Relaxed structures: Im-3m Li(100) on P4/mmm PdHg(101)

6 cells of Li(100) on 5 of PdHg(101), with [01-1] along [10-1]; the film is strained by +2.8% and −1.2% in the plane and −0.9% along its normal. The learned potential PET-MAD placed the film on the substrate, for up to three pairs of terminations. DFT then relaxed up to 6 Å on each side of the interface, with the rest of the substrate held and the rest of the film rigid, and the same atoms of each slab alone.

The interface (Hg25Li42Pd25), relaxed in r2SCAN+rVV10:
92
Lattice="0 4.8528 0 -15.1494 0 0 0 0 34.56" pbc="T T F"
Hg -13.642 4.413 6.555
Hg -10.612 4.413 6.555
Hg -7.582 4.413 6.555
Hg -4.552 4.413 6.555
Hg -1.522 4.413 6.555
Pd -12.127 2.018 6.829
Pd -9.097 2.018 6.829
Pd -6.067 2.018 6.829
Pd -3.037 2.018 6.829
Pd -0.007 2.018 6.829
Hg -13.639 1.539 9.089
Hg -10.609 1.539 9.089
Hg -7.579 1.539 9.089
Hg -4.549 1.539 9.089
Hg -1.519 1.539 9.089
Pd -12.121 3.997 9.071
Pd -9.091 3.997 9.071
Pd -6.061 3.997 9.071
Pd -3.031 3.997 9.071
Pd -0.001 3.997 9.071
Pd -12.12 1.069 11.419
Pd -9.09 1.069 11.419
Pd -6.06 1.069 11.419
Pd -3.03 1.069 11.419
Pd 0 1.069 11.419
Hg -13.634 3.496 11.419
Hg -10.605 3.496 11.419
Hg -7.575 3.496 11.419
Hg -4.545 3.496 11.419
Hg -1.515 3.496 11.419
Pd -15.147 3.039 13.74
Pd -12.117 3.026 13.742
Pd -9.089 3.038 13.743
Pd -6.07 3.024 13.743
Pd -3.022 3.024 13.74
Hg -13.642 0.611 13.79
Hg -10.593 0.611 13.792
Hg -7.571 0.623 13.78
Hg -4.546 0.608 13.785
Hg -1.519 0.624 13.776
Pd -12.116 0.103 16.129
Pd -6.069 0.129 16.149
Pd -3.019 0.129 16.145
Hg -4.543 2.594 16.13
Pd -9.028 0.173 16.187
Pd -0.063 0.182 16.177
Hg -13.643 2.575 16.151
Hg -10.589 2.573 16.156
Hg -7.606 2.627 16.189
Hg -1.478 2.636 16.18
Li -6.098 1.841 18.147
Li -2.969 1.832 18.128
Li -13.73 4.463 18.061
Li -10.522 4.46 18.083
Li -4.542 4.431 18.202
Li -12.122 1.923 18.269
Li -15.073 1.946 18.509
Li -9.163 1.943 18.518
Li -7.469 4.386 18.455
Li -1.617 4.381 18.473
Li -12.152 4.32 20.215
Li -4.491 2.313 20.284
Li -7.203 2.031 21.087
Li -1.801 2.03 21.095
Li -9.395 4.443 21.058
Li -14.828 4.455 21.064
Li -11.979 1.937 21.335
Li -4.512 4.684 21.306
Li -14.587 2.047 23.115
Li -9.537 2.047 23.115
Li -4.487 2.047 23.115
Li -12.062 4.474 23.115
Li -7.012 4.474 23.115
Li -1.962 4.474 23.115
Li -12.064 2.049 24.786
Li -7.014 2.049 24.786
Li -1.964 2.049 24.786
Li -14.589 4.475 24.786
Li -9.539 4.475 24.786
Li -4.489 4.475 24.786
Li -14.59 2.054 26.44
Li -9.54 2.054 26.44
Li -4.491 2.054 26.44
Li -12.065 4.48 26.44
Li -7.015 4.48 26.44
Li -1.966 4.48 26.44
Li -12.069 2.055 28.272
Li -7.019 2.055 28.272
Li -1.97 2.055 28.272
Li -14.594 4.481 28.272
Li -9.544 4.481 28.272
Li -4.495 4.481 28.272

The strained slab of Im-3m Li(100) alone (Li42), relaxed in r2SCAN+rVV10:
42
Lattice="0 4.8528 0 -15.1494 0 0 0 0 24" pbc="T T F"
Li -12.073 2.038 6.795
Li -7.021 2.029 6.794
Li -1.98 2.028 6.789
Li -14.597 4.461 6.787
Li -9.549 4.46 6.792
Li -4.502 4.45 6.795
Li -14.602 2.032 8.598
Li -9.544 2.031 8.602
Li -4.496 2.022 8.602
Li -12.073 4.462 8.601
Li -7.025 4.454 8.604
Li -1.97 4.453 8.599
Li -12.072 2.03 10.284
Li -7.019 2.026 10.289
Li -1.97 2.025 10.288
Li -4.495 4.449 10.286
Li -14.594 4.455 10.287
Li -9.547 4.454 10.288
Li -14.593 2.024 11.987
Li -9.543 2.024 11.987
Li -4.493 2.024 11.987
Li -12.068 4.451 11.987
Li -7.018 4.451 11.987
Li -1.968 4.451 11.987
Li -12.07 2.026 13.657
Li -7.02 2.026 13.657
Li -1.97 2.026 13.657
Li -14.595 4.452 13.657
Li -9.545 4.452 13.657
Li -4.495 4.452 13.657
Li -14.596 2.031 15.311
Li -9.546 2.031 15.311
Li -4.497 2.031 15.311
Li -12.071 4.457 15.311
Li -7.021 4.457 15.311
Li -1.972 4.457 15.311
Li -12.075 2.032 17.144
Li -7.025 2.032 17.144
Li -1.976 2.032 17.144
Li -14.6 4.458 17.144
Li -9.55 4.458 17.144
Li -4.5 4.458 17.144
